Relaxed surfaces of AsGaO3 (R-3)

Miller indices refer to the conventional cell with roughly a = 4.9 Å, c = 19.0 Å. A slab's termination, or an adsorbate's site, needn't be the most stable one. Unless it was free, the lattice is the bulk crystal's, which may come from another functional.

A (0001) slab (4 As, 4 Ga and 12 O atoms), relaxed in r2SCAN+rVV10:
20
Lattice="4.8821 0 0 -2.441 4.228 0 0 0 24.0866" pbc="T T F"
As 0 0 6.958
O -0.805 1.397 7.775
O 1.633 2.832 7.775
O -0.828 4.227 7.775
Ga 2.441 1.409 8.865
Ga 0 2.819 8.87
O 3.269 0.002 9.96
O 0.808 1.396 9.96
O 3.246 2.83 9.96
As 0 0 10.778
As 0 2.819 13.309
O -0.808 1.423 14.127
O 1.613 2.817 14.127
O -0.805 4.217 14.127
Ga 0 0 15.217
Ga 2.441 1.409 15.221
O 0.805 1.421 16.312
O -1.613 2.82 16.312
O 0.808 4.215 16.312
As 0 2.819 17.129
